Relaxed structures from a DFT study of these cases:
- a 2-atom Ag cluster on Si(111), with one H on each top Si atom
- a single Ag adatom on Si(111), with one H on each top Si atom
- a 3-atom Ag cluster on Si(111), with one H on each top Si atom
- a 4-atom Ag cluster on Si(111), with one H on each top Si atom
- a 5-atom Ag cluster on Si(111), with one H on each top Si atom
- a 6-atom Ag cluster on Si(111), with one H on each top Si atom

They can include metastable forms and reference structures, such as a clean host or a free molecule. Learned potentials proposed many of the starting structures, and made any amorphous part.

A slab (AgH18Si54, net moment 1 μB), relaxed in r2SCAN+rVV10 with the first 27 atoms held:
73
Lattice="11.531 0 0 -5.7655 9.9861 0 0 0 28.5" pbc="T T F"
H 1.922 1.11 2
H 5.766 1.11 2
H 9.609 1.11 2
H 0 4.438 2
H 3.844 4.438 2
H 7.687 4.438 2
H -1.922 7.767 2
H 1.922 7.767 2
H 5.766 7.767 2
Si 1.922 1.11 3.496
Si 5.766 1.11 3.496
Si 9.609 1.11 3.496
Si 0 4.438 3.496
Si 3.844 4.438 3.496
Si 7.687 4.438 3.496
Si -1.922 7.767 3.496
Si 1.922 7.767 3.496
Si 5.766 7.767 3.496
Si 0 0 4.28
Si 3.844 0 4.28
Si 7.687 0 4.28
Si -1.922 3.329 4.28
Si 1.922 3.329 4.28
Si 5.766 3.329 4.28
Si -3.844 6.657 4.28
Si 0 6.657 4.28
Si 3.844 6.657 4.28
Si 3.844 0 6.607
Si 7.692 -0.001 6.63
Si 11.526 0 6.63
Si -1.922 3.329 6.629
Si 1.92 3.333 6.63
Si 5.768 3.333 6.63
Si 0.003 6.653 6.63
Si 3.844 6.657 6.639
Si 7.685 6.653 6.63
Si 0 2.219 7.415
Si 3.844 2.213 7.382
Si 7.688 2.219 7.415
Si -1.922 5.547 7.415
Si 1.923 5.548 7.436
Si 5.765 5.548 7.436
Si -3.838 8.879 7.382
Si -0.005 8.879 7.382
Si 3.844 8.875 7.436
Si 3.844 2.193 9.719
Si -3.821 8.889 9.719
Si -0.021 8.889 9.719
Si 0.002 2.218 9.766
Si 7.686 2.218 9.766
Si -1.921 5.55 9.766
Si 1.919 5.546 9.805
Si 5.769 5.546 9.805
Si 3.844 8.88 9.805
Si 1.929 1.105 10.505
Si 5.759 1.105 10.505
Si 9.61 1.119 10.537
Si -0.008 4.433 10.537
Si 3.844 4.4 10.531
Si 7.696 4.433 10.537
Si -1.921 7.775 10.505
Si 1.89 7.785 10.531
Si 5.798 7.786 10.53
H 1.95 1.093 12.001
H 5.738 1.093 12.001
H 9.61 1.128 12.034
H 3.843 4.206 12.027
H -0.016 4.428 12.034
H 7.705 4.428 12.034
H -1.921 7.799 12.001
H 1.719 7.884 12.027
H 5.967 7.884 12.027
Ag 3.843 6.658 12.17

A slab (AgH18Si54, net moment 1 μB), relaxed in r2SCAN+rVV10 with the first 27 atoms held:
73
Lattice="11.531 0 0 -5.7655 9.9861 0 0 0 28.5" pbc="T T F"
H 1.922 1.11 2
H 5.766 1.11 2
H 9.609 1.11 2
H 0 4.438 2
H 3.844 4.438 2
H 7.687 4.438 2
H -1.922 7.767 2
H 1.922 7.767 2
H 5.766 7.767 2
Si 1.922 1.11 3.496
Si 5.766 1.11 3.496
Si 9.609 1.11 3.496
Si 0 4.438 3.496
Si 3.844 4.438 3.496
Si 7.687 4.438 3.496
Si -1.922 7.767 3.496
Si 1.922 7.767 3.496
Si 5.766 7.767 3.496
Si 0 0 4.28
Si 3.844 0 4.28
Si 7.687 0 4.28
Si -1.922 3.329 4.28
Si 1.922 3.329 4.28
Si 5.766 3.329 4.28
Si -3.844 6.657 4.28
Si 0 6.657 4.28
Si 3.844 6.657 4.28
Si 3.844 0 6.637
Si -1.922 3.329 6.608
Si 1.927 3.328 6.629
Si 5.761 3.328 6.629
Si -3.845 6.662 6.629
Si 0.002 6.661 6.629
Si 3.844 6.657 6.628
Si -5.762 9.982 6.629
Si 1.919 9.982 6.629
Si -0.004 2.222 7.386
Si 3.845 2.218 7.435
Si 7.693 2.222 7.386
Si -1.921 5.542 7.386
Si 1.923 5.548 7.415
Si 5.766 5.548 7.415
Si -3.842 8.877 7.434
Si 0 8.877 7.435
Si 3.844 8.876 7.415
Si -0.019 2.23 9.723
Si 7.708 2.231 9.723
Si -1.921 5.522 9.723
Si 3.845 2.222 9.801
Si 1.921 5.546 9.765
Si 5.768 5.547 9.765
Si -3.845 8.875 9.801
Si 0.004 8.875 9.801
Si 3.845 8.878 9.765
Si 1.894 1.126 10.531
Si 5.796 1.125 10.532
Si 9.611 1.117 10.508
Si -0.005 4.433 10.508
Si 3.845 4.446 10.537
Si 7.695 4.434 10.508
Si -1.92 7.731 10.53
Si 1.931 7.762 10.537
Si 5.76 7.762 10.537
H 9.611 1.139 12.005
H 1.741 1.215 12.032
H 5.95 1.213 12.032
H -0.025 4.423 12.005
H 7.715 4.422 12.004
H 3.845 4.454 12.034
H -1.919 7.555 12.032
H 1.938 7.758 12.034
H 5.753 7.758 12.034
Ag -1.924 9.975 12.201

A slab (AgH18Si54, net moment 0.5 μB), relaxed in PBEsol with the first 27 atoms held:
73
Lattice="11.531 0 0 -5.7655 9.9861 0 0 0 28.5" pbc="T T F"
H 1.922 1.11 2
H 5.766 1.11 2
H 9.609 1.11 2
H 0 4.438 2
H 3.844 4.438 2
H 7.687 4.438 2
H -1.922 7.767 2
H 1.922 7.767 2
H 5.766 7.767 2
Si 1.922 1.11 3.496
Si 5.766 1.11 3.496
Si 9.609 1.11 3.496
Si 0 4.438 3.496
Si 3.844 4.438 3.496
Si 7.687 4.438 3.496
Si -1.922 7.767 3.496
Si 1.922 7.767 3.496
Si 5.766 7.767 3.496
Si 0 0 4.28
Si 3.844 0 4.28
Si 7.687 0 4.28
Si -1.922 3.329 4.28
Si 1.922 3.329 4.28
Si 5.766 3.329 4.28
Si -3.844 6.657 4.28
Si 0 6.657 4.28
Si 3.844 6.657 4.28
Si 3.844 0 6.611
Si 7.689 0 6.626
Si 11.529 0 6.626
Si -1.922 3.329 6.627
Si 1.921 3.33 6.626
Si 5.766 3.33 6.626
Si 0.001 6.656 6.626
Si 3.844 6.657 6.63
Si 7.686 6.656 6.626
Si 0 2.219 7.407
Si 3.844 2.213 7.386
Si 7.687 2.219 7.407
Si -1.922 5.548 7.407
Si 1.921 5.547 7.412
Si 5.766 5.547 7.412
Si -3.838 8.879 7.385
Si -0.005 8.879 7.386
Si 3.844 8.877 7.412
Si 3.844 2.174 9.727
Si -3.804 8.899 9.727
Si -0.039 8.899 9.727
Si 0.001 2.218 9.754
Si 7.686 2.218 9.754
Si -1.922 5.549 9.754
Si 1.913 5.543 9.771
Si 5.774 5.543 9.771
Si 3.844 8.887 9.771
Si 1.923 1.109 10.509
Si 5.765 1.109 10.509
Si 9.609 1.119 10.518
Si -0.008 4.434 10.518
Si 3.844 4.403 10.491
Si 7.695 4.434 10.518
Si -1.922 7.768 10.509
Si 1.892 7.785 10.491
Si 5.796 7.785 10.49
Ag 3.844 6.657 11.904
H 1.94 1.099 12.017
H 5.747 1.099 12.017
H 9.609 1.117 12.026
H 3.844 4.309 12.023
H -0.006 4.435 12.026
H 7.694 4.435 12.026
H -1.922 7.788 12.017
H 1.81 7.832 12.023
H 5.878 7.832 12.023

A slab (AgH18Si54, net moment 0.5 μB), relaxed in rev-vdW-DF2 with the first 27 atoms held:
73
Lattice="11.531 0 0 -5.7655 9.9861 0 0 0 28.5" pbc="T T F"
H 1.922 1.11 2
H 5.766 1.11 2
H 9.609 1.11 2
H 0 4.438 2
H 3.844 4.438 2
H 7.687 4.438 2
H -1.922 7.767 2
H 1.922 7.767 2
H 5.766 7.767 2
Si 1.922 1.11 3.496
Si 5.766 1.11 3.496
Si 9.609 1.11 3.496
Si 0 4.438 3.496
Si 3.844 4.438 3.496
Si 7.687 4.438 3.496
Si -1.922 7.767 3.496
Si 1.922 7.767 3.496
Si 5.766 7.767 3.496
Si 0 0 4.28
Si 3.844 0 4.28
Si 7.687 0 4.28
Si -1.922 3.329 4.28
Si 1.922 3.329 4.28
Si 5.766 3.329 4.28
Si -3.844 6.657 4.28
Si 0 6.657 4.28
Si 3.844 6.657 4.28
Si 3.844 0 6.615
Si 7.692 -0.001 6.638
Si 11.526 -0.001 6.638
Si -1.922 3.329 6.638
Si 1.92 3.333 6.638
Si 5.767 3.333 6.638
Si 0.003 6.653 6.638
Si 3.844 6.657 6.647
Si 7.684 6.653 6.638
Si 0 2.219 7.431
Si 3.844 2.212 7.4
Si 7.687 2.219 7.431
Si -1.922 5.548 7.431
Si -3.838 8.88 7.4
Si -0.006 8.88 7.4
Si 1.923 5.549 7.452
Si 5.764 5.548 7.452
Si 3.844 8.875 7.452
Si 3.844 2.189 9.745
Si -3.818 8.891 9.745
Si -0.026 8.891 9.745
Si 0.002 2.218 9.79
Si 7.685 2.218 9.79
Si 1.919 5.546 9.828
Si 5.769 5.546 9.828
Si -1.922 5.55 9.79
Si 3.844 8.88 9.828
Si 1.929 1.105 10.539
Si 5.758 1.105 10.539
Si -1.922 7.775 10.539
Si 9.609 1.119 10.569
Si -0.009 4.433 10.569
Si 3.844 4.404 10.562
Si 7.696 4.433 10.569
Si 1.892 7.784 10.562
Si 5.795 7.784 10.562
H 1.95 1.093 12.046
H 5.738 1.093 12.046
H -1.922 7.799 12.046
H 9.609 1.129 12.076
H 3.844 4.203 12.07
H -0.017 4.428 12.076
H 7.705 4.428 12.076
H 1.717 7.885 12.07
H 5.969 7.885 12.07
Ag 3.843 6.657 12.214

A slab (Ag2H18Si54), relaxed in r2SCAN+rVV10 with the first 27 atoms held:
74
Lattice="11.531 0 0 -5.7655 9.9861 0 0 0 28.5" pbc="T T F"
H 1.922 1.11 2
H 5.766 1.11 2
H 9.609 1.11 2
H 0 4.438 2
H 3.844 4.438 2
H 7.687 4.438 2
H -1.922 7.767 2
H 1.922 7.767 2
H 5.766 7.767 2
Si 1.922 1.11 3.496
Si 5.766 1.11 3.496
Si 9.609 1.11 3.496
Si 0 4.438 3.496
Si 3.844 4.438 3.496
Si 7.687 4.438 3.496
Si -1.922 7.767 3.496
Si 1.922 7.767 3.496
Si 5.766 7.767 3.496
Si 0 0 4.28
Si 3.844 0 4.28
Si 7.687 0 4.28
Si -1.922 3.329 4.28
Si 1.922 3.329 4.28
Si 5.766 3.329 4.28
Si -3.844 6.657 4.28
Si 0 6.657 4.28
Si 3.844 6.657 4.28
Si 3.841 0.002 6.632
Si 11.526 0.001 6.629
Si -1.924 3.338 6.637
Si 1.919 3.331 6.632
Si 5.761 3.329 6.632
Si -3.841 6.658 6.637
Si -0.008 6.656 6.637
Si 3.838 6.662 6.629
Si 1.921 9.984 6.629
Si -0.006 2.22 7.419
Si 3.838 2.222 7.426
Si 7.684 2.218 7.414
Si 1.917 5.553 7.421
Si 5.758 5.554 7.414
Si -3.851 8.881 7.419
Si -0.003 8.879 7.421
Si 3.84 8.88 7.43
Si -1.928 5.552 7.464
Si -0.006 2.223 9.77
Si 3.834 2.224 9.78
Si 7.681 2.199 9.766
Si -1.92 5.562 9.848
Si 1.916 5.555 9.772
Si 5.738 5.565 9.765
Si -3.852 8.887 9.77
Si -0.003 8.881 9.772
Si 3.835 8.88 9.788
Si 1.909 1.116 10.547
Si 5.752 1.112 10.547
Si 3.83 4.444 10.547
Si 7.646 4.424 10.502
Si 9.607 1.117 10.552
Si 0.015 4.43 10.562
Si -1.932 7.807 10.564
Si 1.91 7.771 10.553
Si 5.762 7.778 10.551
H 1.902 1.114 12.041
H 5.763 1.115 12.042
H 9.596 1.133 12.047
H 7.459 4.322 12.04
H 3.836 4.454 12.042
H 1.901 7.769 12.048
H 5.768 7.765 12.046
H 0.071 4.393 12.056
H -1.938 7.879 12.057
Ag -2.608 5.169 12.859
Ag -1.128 6.01 14.744

A slab (Ag2H18Si54), relaxed in r2SCAN+rVV10 with the first 27 atoms held:
74
Lattice="11.531 0 0 -5.7655 9.9861 0 0 0 28.5" pbc="T T F"
H 1.922 1.11 2
H 5.766 1.11 2
H 9.609 1.11 2
H 0 4.438 2
H 3.844 4.438 2
H 7.687 4.438 2
H -1.922 7.767 2
H 1.922 7.767 2
H 5.766 7.767 2
Si 1.922 1.11 3.496
Si 5.766 1.11 3.496
Si 9.609 1.11 3.496
Si 0 4.438 3.496
Si 3.844 4.438 3.496
Si 7.687 4.438 3.496
Si -1.922 7.767 3.496
Si 1.922 7.767 3.496
Si 5.766 7.767 3.496
Si 0 0 4.28
Si 3.844 0 4.28
Si 7.687 0 4.28
Si -1.922 3.329 4.28
Si 1.922 3.329 4.28
Si 5.766 3.329 4.28
Si -3.844 6.657 4.28
Si 0 6.657 4.28
Si 3.844 6.657 4.28
Si 11.524 -0.001 6.635
Si 1.922 3.334 6.64
Si 5.768 3.326 6.625
Si 9.606 3.326 6.625
Si 0.018 6.649 6.632
Si 3.826 6.649 6.632
Si -3.844 6.681 6.601
Si -1.915 9.985 6.634
Si 1.922 9.981 6.633
Si -0.001 2.218 7.419
Si 3.845 2.218 7.419
Si 7.687 2.213 7.415
Si -1.933 5.561 7.35
Si 5.777 5.561 7.35
Si -3.844 8.89 7.42
Si 0.006 8.865 7.426
Si 3.838 8.865 7.426
Si 1.922 5.537 7.485
Si -1.95 5.556 9.67
Si 5.794 5.556 9.67
Si -0.021 2.21 9.776
Si 3.864 2.21 9.776
Si 7.687 2.213 9.768
Si -3.844 8.877 9.779
Si 0.001 8.852 9.785
Si 3.842 8.852 9.785
Si 1.921 5.481 9.901
Si 1.922 1.127 10.532
Si 5.776 1.089 10.539
Si 9.598 1.088 10.538
Si -0.098 4.427 10.532
Si 3.941 4.427 10.532
Si 7.687 4.449 10.479
Si -1.931 7.742 10.514
Si 5.773 7.741 10.514
Si 1.921 7.733 10.562
H 5.768 1.101 12.035
H 9.606 1.101 12.035
H -0.478 4.419 11.973
H 4.32 4.42 11.972
H 7.687 4.501 11.974
H -1.931 7.689 12.009
H 5.774 7.689 12.009
H 1.922 1.062 12.073
H 1.921 7.742 12.094
Ag 1.923 3.014 12.657
Ag 1.921 5.609 12.787

A slab (Ag2H18Si54), relaxed in r2SCAN+rVV10 with the first 27 atoms held:
74
Lattice="11.531 0 0 -5.7655 9.9861 0 0 0 28.5" pbc="T T F"
H 1.922 1.11 2
H 5.766 1.11 2
H 9.609 1.11 2
H 0 4.438 2
H 3.844 4.438 2
H 7.687 4.438 2
H -1.922 7.767 2
H 1.922 7.767 2
H 5.766 7.767 2
Si 1.922 1.11 3.496
Si 5.766 1.11 3.496
Si 9.609 1.11 3.496
Si 0 4.438 3.496
Si 3.844 4.438 3.496
Si 7.687 4.438 3.496
Si -1.922 7.767 3.496
Si 1.922 7.767 3.496
Si 5.766 7.767 3.496
Si 0 0 4.28
Si 3.844 0 4.28
Si 7.687 0 4.28
Si -1.922 3.329 4.28
Si 1.922 3.329 4.28
Si 5.766 3.329 4.28
Si -3.844 6.657 4.28
Si 0 6.657 4.28
Si 3.844 6.657 4.28
Si 3.839 0.006 6.625
Si -1.924 3.33 6.629
Si 1.92 3.326 6.626
Si 5.762 3.328 6.626
Si -3.845 6.659 6.629
Si -0.004 6.658 6.629
Si 3.843 6.667 6.636
Si 1.927 9.985 6.636
Si 5.757 9.984 6.636
Si -0.002 2.22 7.413
Si 3.841 2.223 7.42
Si 7.683 2.221 7.41
Si -1.925 5.55 7.417
Si 1.92 5.546 7.403
Si 5.762 5.547 7.407
Si -3.845 8.881 7.409
Si -0.005 8.883 7.403
Si 3.84 8.878 7.465
Si -0.001 2.223 9.763
Si 3.836 2.226 9.776
Si 7.682 2.226 9.759
Si 1.919 5.527 9.751
Si 5.765 5.547 9.754
Si -1.926 5.552 9.771
Si -3.843 8.885 9.757
Si -0.025 8.896 9.75
Si 3.851 8.884 9.856
Si 1.914 1.113 10.536
Si 5.763 1.121 10.531
Si -0.007 4.44 10.53
Si 3.846 4.449 10.536
Si 7.681 4.441 10.528
Si 1.876 7.749 10.486
Si -1.93 7.773 10.528
Si 5.796 7.75 10.545
Si 9.602 1.148 10.555
H 1.909 1.108 12.031
H 5.758 1.111 12.026
H 9.596 1.241 12.047
H 0.008 4.446 12.025
H 7.672 4.439 12.023
H 3.839 4.472 12.031
H 1.693 7.648 12.023
H 5.882 7.695 12.035
H -1.921 7.785 12.023
Ag 3.24 8.494 12.726
Ag 4.704 9.161 14.696

A slab (Ag2H18Si54), relaxed in r2SCAN+rVV10 with the first 27 atoms held:
74
Lattice="11.531 0 0 -5.7655 9.9861 0 0 0 28.5" pbc="T T F"
H 1.922 1.11 2
H 5.766 1.11 2
H 9.609 1.11 2
H 0 4.438 2
H 3.844 4.438 2
H 7.687 4.438 2
H -1.922 7.767 2
H 1.922 7.767 2
H 5.766 7.767 2
Si 1.922 1.11 3.496
Si 5.766 1.11 3.496
Si 9.609 1.11 3.496
Si 0 4.438 3.496
Si 3.844 4.438 3.496
Si 7.687 4.438 3.496
Si -1.922 7.767 3.496
Si 1.922 7.767 3.496
Si 5.766 7.767 3.496
Si 0 0 4.28
Si 3.844 0 4.28
Si 7.687 0 4.28
Si -1.922 3.329 4.28
Si 1.922 3.329 4.28
Si 5.766 3.329 4.28
Si -3.844 6.657 4.28
Si 0 6.657 4.28
Si 3.844 6.657 4.28
Si 3.843 0.002 6.628
Si 7.692 0.001 6.625
Si 11.526 0.001 6.625
Si -1.922 3.336 6.635
Si 1.921 3.329 6.629
Si 5.765 3.329 6.629
Si -3.839 6.653 6.634
Si -0.005 6.653 6.634
Si 3.843 6.659 6.626
Si -0.002 2.219 7.408
Si 3.843 2.22 7.413
Si 7.688 2.218 7.407
Si 1.923 5.549 7.407
Si 5.763 5.549 7.407
Si -3.849 8.877 7.399
Si 0.004 8.877 7.398
Si 3.843 8.875 7.417
Si -1.922 5.55 7.455
Si -3.866 8.886 9.747
Si 0.023 8.887 9.746
Si -0.003 2.215 9.756
Si 3.843 2.219 9.766
Si 7.689 2.214 9.755
Si -1.924 5.534 9.841
Si 1.924 5.546 9.754
Si 5.76 5.546 9.754
Si 3.844 8.877 9.772
Si 1.918 1.112 10.521
Si 5.767 1.111 10.521
Si 9.608 1.111 10.528
Si 0.026 4.422 10.542
Si 3.841 4.439 10.521
Si 7.657 4.42 10.539
Si -1.921 7.81 10.475
Si 1.923 7.759 10.526
Si 5.763 7.759 10.527
H 1.913 1.099 12.017
H 5.773 1.098 12.016
H 9.609 1.119 12.023
H 0.095 4.388 12.035
H 3.841 4.446 12.016
H 7.588 4.382 12.032
H 1.906 7.759 12.021
H 5.779 7.76 12.023
H -1.919 8.036 12.015
Ag -1.918 6.323 12.757
Ag -1.974 4.728 14.735

A slab (Ag2H18Si54), relaxed in PBEsol with the first 27 atoms held:
74
Lattice="11.531 0 0 -5.7655 9.9861 0 0 0 28.5" pbc="T T F"
H 1.922 1.11 2
H 5.766 1.11 2
H 9.609 1.11 2
H 0 4.438 2
H 3.844 4.438 2
H 7.687 4.438 2
H -1.922 7.767 2
H 1.922 7.767 2
H 5.766 7.767 2
Si 1.922 1.11 3.496
Si 5.766 1.11 3.496
Si 9.609 1.11 3.496
Si 0 4.438 3.496
Si 3.844 4.438 3.496
Si 7.687 4.438 3.496
Si -1.922 7.767 3.496
Si 1.922 7.767 3.496
Si 5.766 7.767 3.496
Si 0 0 4.28
Si 3.844 0 4.28
Si 7.687 0 4.28
Si -1.922 3.329 4.28
Si 1.922 3.329 4.28
Si 5.766 3.329 4.28
Si -3.844 6.657 4.28
Si 0 6.657 4.28
Si 3.844 6.657 4.28
Si 3.853 -0.001 6.635
Si 11.522 -0.001 6.635
Si 1.922 3.33 6.633
Si 5.77 3.326 6.622
Si 9.605 3.326 6.622
Si 0.015 6.649 6.625
Si 3.828 6.649 6.625
Si -3.844 6.688 6.6
Si 1.922 9.978 6.631
Si -1.935 5.562 7.34
Si 5.778 5.562 7.34
Si -0.003 2.22 7.413
Si 3.847 2.22 7.413
Si 7.687 2.211 7.41
Si -3.844 8.896 7.424
Si 0.007 8.862 7.425
Si 3.837 8.862 7.425
Si 1.922 5.536 7.457
Si -1.949 5.55 9.658
Si 5.793 5.55 9.658
Si -0.028 2.207 9.768
Si 3.871 2.207 9.768
Si 7.687 2.208 9.759
Si 0.001 8.839 9.785
Si 3.842 8.839 9.785
Si -3.844 8.875 9.785
Si 1.922 5.458 9.86
Si 1.922 1.134 10.518
Si 5.78 1.079 10.53
Si 9.594 1.079 10.53
Si -0.096 4.419 10.536
Si 3.94 4.42 10.536
Si 7.687 4.444 10.466
Si -1.932 7.731 10.507
Si 1.922 7.704 10.543
Si 5.776 7.731 10.507
H 5.772 1.096 12.037
H 9.603 1.096 12.037
H -0.533 4.423 11.975
H 4.377 4.425 11.975
H 7.687 4.498 11.972
H -1.929 7.674 12.014
H 5.772 7.674 12.014
H 1.921 1.103 12.085
H 1.921 7.67 12.111
Ag 1.92 3.05 12.425
Ag 1.922 5.653 12.558

A slab (Ag2H18Si54), relaxed in rev-vdW-DF2 with the first 27 atoms held:
74
Lattice="11.531 0 0 -5.7655 9.9861 0 0 0 28.5" pbc="T T F"
H 1.922 1.11 2
H 5.766 1.11 2
H 9.609 1.11 2
H 0 4.438 2
H 3.844 4.438 2
H 7.687 4.438 2
H -1.922 7.767 2
H 1.922 7.767 2
H 5.766 7.767 2
Si 1.922 1.11 3.496
Si 5.766 1.11 3.496
Si 9.609 1.11 3.496
Si 0 4.438 3.496
Si 3.844 4.438 3.496
Si 7.687 4.438 3.496
Si -1.922 7.767 3.496
Si 1.922 7.767 3.496
Si 5.766 7.767 3.496
Si 0 0 4.28
Si 3.844 0 4.28
Si 7.687 0 4.28
Si -1.922 3.329 4.28
Si 1.922 3.329 4.28
Si 5.766 3.329 4.28
Si -3.844 6.657 4.28
Si 0 6.657 4.28
Si 3.844 6.657 4.28
Si 1.922 3.335 6.647
Si 5.769 3.326 6.633
Si 9.606 3.326 6.633
Si 0.02 6.648 6.641
Si 3.824 6.648 6.641
Si -3.844 6.683 6.609
Si -1.914 9.985 6.642
Si 1.922 9.981 6.641
Si 5.757 9.985 6.642
Si -0.001 2.218 7.434
Si 3.845 2.218 7.434
Si 7.687 2.214 7.433
Si -1.933 5.562 7.367
Si 5.777 5.562 7.367
Si -3.844 8.892 7.438
Si 0.006 8.864 7.443
Si 3.837 8.864 7.443
Si 1.922 5.535 7.509
Si -1.948 5.558 9.694
Si 5.792 5.558 9.693
Si -0.022 2.214 9.797
Si 3.866 2.214 9.797
Si 7.688 2.215 9.792
Si -3.844 8.881 9.806
Si 0.003 8.853 9.81
Si 3.841 8.853 9.81
Si 1.922 5.485 9.93
Si 7.687 4.452 10.511
Si -1.929 7.744 10.546
Si 5.773 7.744 10.546
Si 1.922 1.133 10.56
Si 5.777 1.089 10.57
Si 9.598 1.089 10.57
Si -0.096 4.429 10.564
Si 3.94 4.429 10.564
Si 1.922 7.734 10.6
H -0.476 4.419 12.014
H 4.321 4.419 12.014
H 7.687 4.503 12.016
H 1.922 1.066 12.114
H 5.768 1.103 12.077
H 9.606 1.102 12.077
H -1.93 7.69 12.052
H 1.922 7.739 12.14
H 5.774 7.69 12.052
Ag 1.923 2.997 12.76
Ag 1.921 5.599 12.983

A slab (Ag2H18Si54), relaxed in PBEsol with the first 27 atoms held:
74
Lattice="11.531 0 0 -5.7655 9.9861 0 0 0 28.5" pbc="T T F"
H 1.922 1.11 2
H 5.766 1.11 2
H 9.609 1.11 2
H 0 4.438 2
H 3.844 4.438 2
H 7.687 4.438 2
H -1.922 7.767 2
H 1.922 7.767 2
H 5.766 7.767 2
Si 1.922 1.11 3.496
Si 5.766 1.11 3.496
Si 9.609 1.11 3.496
Si 0 4.438 3.496
Si 3.844 4.438 3.496
Si 7.687 4.438 3.496
Si -1.922 7.767 3.496
Si 1.922 7.767 3.496
Si 5.766 7.767 3.496
Si 0 0 4.28
Si 3.844 0 4.28
Si 7.687 0 4.28
Si -1.922 3.329 4.28
Si 1.922 3.329 4.28
Si 5.766 3.329 4.28
Si -3.844 6.657 4.28
Si 0 6.657 4.28
Si 3.844 6.657 4.28
Si 3.844 0.002 6.624
Si 7.692 0.001 6.621
Si 11.526 0.001 6.621
Si -1.922 3.337 6.631
Si 1.922 3.328 6.624
Si 5.766 3.329 6.624
Si -3.838 6.653 6.631
Si -0.006 6.653 6.631
Si 3.844 6.66 6.621
Si -0.001 2.219 7.402
Si 3.844 2.22 7.407
Si 7.689 2.219 7.402
Si 1.924 5.549 7.4
Si 5.764 5.549 7.4
Si -3.848 8.877 7.393
Si 0.005 8.877 7.393
Si 3.844 8.875 7.41
Si -1.922 5.549 7.455
Si -0.002 2.213 9.746
Si 7.69 2.213 9.746
Si 1.927 5.546 9.743
Si 5.761 5.546 9.743
Si -3.87 8.887 9.736
Si 0.027 8.888 9.736
Si 3.844 2.218 9.754
Si -1.922 5.532 9.839
Si 3.844 8.876 9.76
Si 1.92 1.112 10.509
Si 5.768 1.112 10.51
Si 9.609 1.109 10.516
Si 0.032 4.419 10.532
Si 3.844 4.438 10.509
Si 7.655 4.42 10.533
Si -1.922 7.816 10.458
Si 1.926 7.758 10.515
Si 5.762 7.758 10.514
H 1.916 1.098 12.016
H 5.772 1.098 12.016
H 9.609 1.115 12.022
H 0.101 4.385 12.039
H 3.844 4.445 12.015
H 7.588 4.387 12.04
H 1.909 7.76 12.021
H 5.779 7.76 12.021
H -1.922 8.019 12.022
Ag -1.913 6.23 12.566
Ag -1.912 4.747 14.626

A slab (Ag2H18Si54), relaxed in rev-vdW-DF2 with the first 27 atoms held:
74
Lattice="11.531 0 0 -5.7655 9.9861 0 0 0 28.5" pbc="T T F"
H 1.922 1.11 2
H 5.766 1.11 2
H 9.609 1.11 2
H 0 4.438 2
H 3.844 4.438 2
H 7.687 4.438 2
H -1.922 7.767 2
H 1.922 7.767 2
H 5.766 7.767 2
Si 1.922 1.11 3.496
Si 5.766 1.11 3.496
Si 9.609 1.11 3.496
Si 0 4.438 3.496
Si 3.844 4.438 3.496
Si 7.687 4.438 3.496
Si -1.922 7.767 3.496
Si 1.922 7.767 3.496
Si 5.766 7.767 3.496
Si 0 0 4.28
Si 3.844 0 4.28
Si 7.687 0 4.28
Si -1.922 3.329 4.28
Si 1.922 3.329 4.28
Si 5.766 3.329 4.28
Si -3.844 6.657 4.28
Si 0 6.657 4.28
Si 3.844 6.657 4.28
Si 3.844 0.002 6.635
Si 7.692 0.001 6.632
Si 11.526 0.001 6.632
Si -1.922 3.337 6.643
Si 1.922 3.328 6.635
Si 5.766 3.328 6.636
Si -3.838 6.652 6.641
Si -0.006 6.652 6.641
Si 3.844 6.659 6.633
Si -0.001 2.218 7.424
Si 3.844 2.22 7.431
Si 7.689 2.218 7.424
Si 1.924 5.549 7.423
Si 5.764 5.549 7.424
Si -3.848 8.876 7.414
Si 0.004 8.877 7.414
Si 3.844 8.875 7.434
Si -1.922 5.55 7.477
Si -0.002 2.215 9.777
Si 3.844 2.219 9.789
Si 7.689 2.215 9.778
Si 1.925 5.545 9.777
Si 5.762 5.545 9.777
Si -3.867 8.886 9.767
Si 0.023 8.887 9.767
Si 3.844 8.877 9.794
Si -1.922 5.534 9.87
Si -1.922 7.808 10.506
Si 1.919 1.111 10.553
Si 5.768 1.111 10.553
Si 9.609 1.112 10.559
Si 0.029 4.421 10.575
Si 3.843 4.439 10.554
Si 7.658 4.421 10.575
Si 1.924 7.759 10.558
Si 5.763 7.759 10.558
H -1.924 8.081 12.05
H 1.914 1.096 12.058
H 5.773 1.095 12.059
H 9.61 1.118 12.065
H 0.104 4.378 12.075
H 3.843 4.446 12.06
H 7.584 4.379 12.076
H 1.907 7.762 12.063
H 5.78 7.763 12.063
Ag -1.913 6.424 12.916
Ag -1.921 4.664 14.78
